Relaxed structures: I4/mcm CuAl2(110) on P63/mmc TaS2(0001)

4 cells of CuAl2(110) on 9 of TaS2(0001), with [1-11] along [11-20]; the film is strained by +4.0% and +1.9% in the plane and −2.4% along its normal. The learned potential PET-MAD placed the film on the substrate, for up to three pairs of terminations. DFT then relaxed up to 6 Å on each side of the interface, with the rest of the substrate held and the rest of the film rigid, and the same atoms of each slab alone.

The interface (48 Al, 24 Cu, 36 S and 18 Ta atoms), relaxed in r2SCAN+rVV10:
126
Lattice="9.9658 0 0 -4.9829 8.6307 0 0 0 35.84" pbc="T T F"
S -0.005 1.924 7.075
S 3.317 1.924 7.075
S 6.639 1.924 7.075
S -1.666 4.801 7.075
S 1.656 4.801 7.075
S 4.978 4.801 7.075
S -3.327 7.677 7.075
S -0.005 7.677 7.075
S 3.317 7.677 7.075
Ta -0.003 0.008 8.635
Ta 3.319 0.008 8.635
Ta 6.641 0.008 8.635
Ta -1.664 2.885 8.635
Ta 1.658 2.885 8.635
Ta 4.98 2.885 8.635
Ta -3.325 5.761 8.635
Ta -0.003 5.761 8.635
Ta 3.319 5.761 8.635
S -0.001 1.929 10.18
S 3.321 1.929 10.18
S 6.643 1.929 10.18
S -1.662 4.806 10.18
S 1.66 4.806 10.18
S 4.982 4.806 10.18
S -3.323 7.683 10.18
S -0.001 7.683 10.18
S 3.321 7.683 10.18
S 1.663 0.967 13.1
S 5.016 0.955 13.08
S 8.316 0.971 13.139
S 0.008 3.87 13.128
S 3.329 3.875 13.081
S 6.686 3.862 13.117
S -1.633 6.706 13.128
S 1.675 6.725 13.096
S 4.992 6.726 13.142
Ta 3.362 0.003 14.593
Ta 9.943 0.001 14.646
Ta 1.676 2.93 14.598
Ta 4.971 2.883 14.57
Ta -1.619 2.884 14.657
Ta -3.307 5.801 14.654
Ta 0.05 5.79 14.669
Ta 3.303 5.782 14.655
Ta 1.668 8.613 14.653
S 1.704 0.991 16.103
S 6.622 3.83 16.121
S 4.999 1.005 16.235
S 3.373 3.835 16.243
S 8.268 0.978 16.323
S 0.033 3.873 16.315
S -1.621 6.74 16.309
S 1.682 6.729 16.26
S 4.971 6.687 16.327
Al 6.617 0.884 18.179
Al 1.691 3.895 18.172
Al -0.945 5.205 18.233
Al 4.068 5.295 18.169
Al -0.793 8.181 18.154
Al 4.322 8.276 18.209
Al 1.557 0.895 18.36
Al 6.793 3.957 18.367
Al 1.681 6.731 19.248
Al -0.809 2.421 19.725
Al -3.302 6.74 19.718
Al 4.178 2.425 19.833
Cu 7.917 0.231 20.197
Cu 2.983 0.256 20.172
Cu 6.649 2.368 20.165
Cu 1.7 2.47 20.174
Cu 0.431 4.612 20.201
Cu 5.357 4.596 20.165
Cu -0.779 6.723 20.195
Cu 4.145 6.758 20.199
Al 5.474 0.161 20.947
Al 2.867 4.68 20.95
Al 0.44 0.266 21.004
Al -2.06 4.582 21.002
Al 2.978 1.727 22.29
Al 7.967 1.722 22.282
Al 0.386 3.122 22.284
Al 5.384 3.127 22.284
Al 5.468 6.043 22.275
Al 0.509 6.065 22.273
Al -2.095 7.433 22.279
Al 2.851 7.411 22.274
Al 0.44 0.266 23.617
Al 5.423 0.266 23.617
Al -2.051 4.581 23.617
Al 2.932 4.581 23.617
Cu 2.93 0.266 24.322
Cu 7.913 0.266 24.322
Cu 1.684 2.423 24.321
Cu 6.667 2.423 24.321
Cu 0.439 4.581 24.322
Cu 5.422 4.581 24.322
Cu -0.807 6.738 24.321
Cu 4.176 6.738 24.321
Al -0.805 2.423 25.02
Al 4.178 2.423 25.02
Al -3.297 6.738 25.02
Al 1.686 6.738 25.02
Al 1.651 0.962 26.354
Al 6.634 0.962 26.354
Al 1.713 3.878 26.354
Al 6.696 3.878 26.354
Al -0.841 5.277 26.354
Al 4.142 5.277 26.354
Al -0.778 8.193 26.354
Al 4.205 8.193 26.354
Al -0.808 2.424 27.777
Al 4.175 2.424 27.777
Al -3.299 6.739 27.777
Al 1.684 6.739 27.777
Cu 2.93 0.265 28.425
Cu 7.913 0.265 28.425
Cu 1.684 2.421 28.423
Cu 6.667 2.421 28.423
Cu 0.439 4.58 28.425
Cu 5.422 4.58 28.425
Cu -0.808 6.737 28.423
Cu 4.175 6.737 28.423
Al 0.438 0.265 28.776
Al 5.421 0.265 28.776
Al -2.053 4.58 28.776
Al 2.93 4.58 28.776

The strained slab of I4/mcm CuAl2(110) alone (48 Al and 24 Cu atoms), relaxed in r2SCAN+rVV10:
72
Lattice="9.9658 0 0 -4.9829 8.6307 0 0 0 24" pbc="T T F"
Al 1.664 0.93 6.674
Al 6.646 0.931 6.675
Al 1.728 3.938 6.675
Al 6.71 3.938 6.673
Al -0.829 5.247 6.675
Al 4.155 5.246 6.674
Al -0.764 8.253 6.674
Al 4.22 8.252 6.675
Al -0.794 2.434 8.123
Al 4.189 2.434 8.121
Al -3.286 6.749 8.123
Al 1.697 6.749 8.116
Cu 1.698 2.434 8.742
Cu 6.68 2.434 8.742
Cu -0.794 6.749 8.743
Cu 4.189 6.75 8.743
Cu 2.942 0.277 8.764
Cu 7.926 0.276 8.764
Cu 0.45 4.592 8.764
Cu 5.434 4.591 8.763
Al 0.451 0.276 9.427
Al 5.435 0.275 9.428
Al -2.041 4.592 9.427
Al 2.942 4.593 9.428
Al 2.995 1.747 10.821
Al 7.978 1.747 10.82
Al 0.402 3.12 10.82
Al 5.386 3.12 10.821
Al 0.503 6.062 10.82
Al 5.486 6.063 10.82
Al -2.089 7.434 10.82
Al 2.894 7.434 10.82
Al 0.456 0.275 12.154
Al 5.439 0.275 12.154
Al -2.036 4.59 12.154
Al 2.947 4.59 12.154
Cu 2.946 0.275 12.86
Cu 7.928 0.275 12.86
Cu 1.699 2.432 12.858
Cu 6.682 2.432 12.858
Cu 0.454 4.59 12.86
Cu 5.437 4.59 12.86
Cu -0.792 6.747 12.858
Cu 4.191 6.747 12.858
Al -0.79 2.432 13.558
Al 4.193 2.432 13.558
Al -3.282 6.747 13.558
Al 1.701 6.747 13.558
Al 1.666 0.971 14.891
Al 6.649 0.971 14.891
Al 1.729 3.887 14.892
Al 6.712 3.887 14.892
Al -0.825 5.286 14.891
Al 4.158 5.286 14.891
Al -0.763 8.202 14.892
Al 4.22 8.202 14.892
Al -0.792 2.433 16.315
Al 4.191 2.433 16.315
Al -3.284 6.748 16.315
Al 1.699 6.748 16.315
Cu 2.946 0.274 16.963
Cu 7.929 0.274 16.963
Cu 1.699 2.43 16.96
Cu 6.682 2.43 16.96
Cu 0.454 4.589 16.963
Cu 5.437 4.589 16.963
Cu -0.793 6.746 16.96
Cu 4.19 6.746 16.96
Al 0.454 0.274 17.313
Al 5.437 0.274 17.313
Al -2.038 4.589 17.313
Al 2.945 4.589 17.313

The interface (48 Al, 24 Cu, 36 S and 18 Ta atoms), relaxed in r2SCAN+rVV10:
126
Lattice="9.9658 0 0 -4.9829 8.6307 0 0 0 35.84" pbc="T T F"
S -0.005 1.924 6.918
S 3.317 1.924 6.918
S 6.639 1.924 6.918
S -1.666 4.801 6.918
S 1.656 4.801 6.918
S 4.978 4.801 6.918
S -3.327 7.677 6.918
S -0.005 7.677 6.918
S 3.317 7.677 6.918
Ta -0.003 0.008 8.478
Ta 3.319 0.008 8.478
Ta 6.641 0.008 8.478
Ta -1.664 2.885 8.478
Ta 1.658 2.885 8.478
Ta 4.98 2.885 8.478
Ta -3.325 5.761 8.478
Ta -0.003 5.761 8.478
Ta 3.319 5.761 8.478
S -0.001 1.929 10.024
S 3.321 1.929 10.024
S 6.643 1.929 10.024
S -1.662 4.806 10.024
S 1.66 4.806 10.024
S 4.982 4.806 10.024
S -3.323 7.683 10.024
S -0.001 7.683 10.024
S 3.321 7.683 10.024
S 4.97 6.709 12.905
S 4.937 0.945 12.973
S 1.695 0.973 12.968
S 8.266 0.975 12.959
S 3.298 3.797 12.954
S 6.626 3.814 12.957
S 0.005 3.852 13.014
S 1.601 6.725 12.953
S -1.642 6.753 12.965
Ta 0.015 0.032 14.428
Ta 3.264 5.739 14.415
Ta -3.29 5.778 14.434
Ta 6.577 0 14.504
Ta 4.945 2.838 14.503
Ta -1.663 2.897 14.516
Ta 3.308 0.001 14.574
Ta 1.659 2.853 14.554
Ta -0.038 5.786 14.556
S 4.941 6.697 15.91
S 8.299 0.921 16.005
S 6.596 3.868 16.01
S 1.59 0.93 16.134
S 0.019 3.858 16.117
S 3.331 3.892 16.072
S -1.728 6.692 16.149
S 1.704 6.707 16.074
S 5 0.983 16.163
Al 3.509 0.11 17.989
Al 4.779 6.603 18.244
Al 8.449 0.244 18.263
Al 6.089 4.33 18.271
Al 0.97 4.399 18.263
Cu 3.508 4.372 18.417
Cu 2.215 6.616 18.416
Cu 1.044 0.171 18.574
Cu -2.663 6.575 18.582
Cu 5.962 0.125 18.721
Cu 4.747 2.233 18.718
Cu -0.22 2.288 18.861
Cu -1.451 4.425 18.85
Al 2.298 2.259 19.388
Al -0.212 6.619 19.407
Al 7.229 2.256 19.523
Al 2.307 5.174 20.608
Al 4.663 0.772 20.749
Al 4.755 3.724 20.689
Al 2.265 8.029 20.701
Al -2.658 8.068 20.661
Al -0.282 0.746 20.76
Al -0.049 3.83 20.813
Al -2.787 5.125 20.769
Al 2.284 2.277 22.094
Al -0.209 6.601 22.094
Al 7.26 2.281 22.155
Al 4.774 6.606 22.232
Cu 3.522 4.454 22.741
Cu 1.045 0.119 22.763
Cu 6.015 0.121 22.78
Cu -0.204 2.271 22.774
Cu 4.764 2.291 22.779
Cu -1.457 4.446 22.783
Cu -2.703 6.607 22.766
Cu 2.285 6.593 22.757
Al 3.526 0.125 23.494
Al 8.509 0.125 23.494
Al 1.034 4.441 23.494
Al 6.017 4.441 23.494
Al 1.089 1.6 24.83
Al 6.072 1.6 24.83
Al -1.512 2.971 24.829
Al 3.471 2.971 24.829
Al -1.402 5.916 24.83
Al 3.581 5.916 24.83
Al -4.003 7.287 24.829
Al 0.979 7.287 24.829
Al 3.523 0.128 26.212
Al 8.506 0.128 26.212
Al 1.032 4.443 26.212
Al 6.014 4.443 26.212
Cu 1.03 0.128 26.887
Cu 6.013 0.128 26.887
Cu -0.214 2.285 26.889
Cu 4.769 2.285 26.889
Cu -1.462 4.443 26.887
Cu 3.521 4.443 26.887
Cu -2.705 6.6 26.889
Cu 2.278 6.6 26.889
Al 2.277 2.283 27.56
Al 7.26 2.283 27.56
Al -0.214 6.598 27.56
Al 4.769 6.598 27.56
Al -0.268 0.814 28.96
Al 4.715 0.814 28.96
Al -0.168 3.756 28.96
Al 4.815 3.756 28.96
Al -2.76 5.129 28.96
Al 2.223 5.129 28.96
Al -2.66 8.071 28.96
Al 2.323 8.071 28.96

The strained slab of I4/mcm CuAl2(110) alone (48 Al and 24 Cu atoms), relaxed in r2SCAN+rVV10:
72
Lattice="9.9658 0 0 -4.9829 8.6307 0 0 0 24" pbc="T T F"
Al 3.512 0.124 6.637
Al 8.495 0.124 6.637
Al 1.021 4.439 6.637
Al 6.003 4.439 6.637
Cu 1.021 0.124 7.04
Cu 6.004 0.124 7.04
Cu -0.225 2.281 7.034
Cu 4.758 2.281 7.034
Cu -1.471 4.439 7.04
Cu 3.512 4.439 7.04
Cu -2.717 6.597 7.033
Cu 2.266 6.597 7.034
Al 2.266 2.282 7.668
Al 7.249 2.282 7.668
Al -0.225 6.597 7.667
Al 4.758 6.597 7.668
Al -0.255 0.82 9.103
Al 4.728 0.82 9.103
Al -0.195 3.741 9.102
Al 4.788 3.742 9.103
Al -2.745 5.135 9.103
Al 2.237 5.135 9.103
Al -2.687 8.056 9.102
Al 2.296 8.057 9.102
Al 2.268 2.282 10.437
Al 7.251 2.282 10.436
Al -0.223 6.597 10.436
Al 4.76 6.597 10.437
Cu 1.022 0.125 11.149
Cu 6.005 0.125 11.149
Cu -0.224 2.281 11.143
Cu 4.759 2.281 11.143
Cu -1.469 4.44 11.149
Cu 3.514 4.44 11.149
Cu -2.715 6.597 11.143
Cu 2.267 6.597 11.143
Al 3.514 0.123 11.845
Al 8.497 0.123 11.845
Al 1.023 4.439 11.845
Al 6.005 4.439 11.845
Al 1.078 1.598 13.181
Al 6.061 1.598 13.181
Al -1.524 2.969 13.18
Al 3.459 2.969 13.18
Al -1.414 5.913 13.181
Al 3.569 5.913 13.181
Al -4.015 7.284 13.18
Al 0.968 7.284 13.18
Al 3.511 0.126 14.563
Al 8.494 0.126 14.563
Al 1.02 4.441 14.563
Al 6.003 4.441 14.563
Cu 1.018 0.125 15.238
Cu 6.001 0.125 15.238
Cu -0.225 2.282 15.24
Cu 4.758 2.282 15.24
Cu -1.473 4.441 15.238
Cu 3.51 4.441 15.238
Cu -2.717 6.598 15.24
Cu 2.266 6.598 15.24
Al 2.266 2.281 15.911
Al 7.248 2.281 15.911
Al -0.226 6.596 15.911
Al 4.757 6.596 15.911
Al -0.28 0.812 17.311
Al 4.703 0.812 17.311
Al -0.18 3.754 17.311
Al 4.803 3.754 17.311
Al -2.771 5.127 17.311
Al 2.212 5.127 17.311
Al -2.671 8.069 17.311
Al 2.312 8.069 17.311
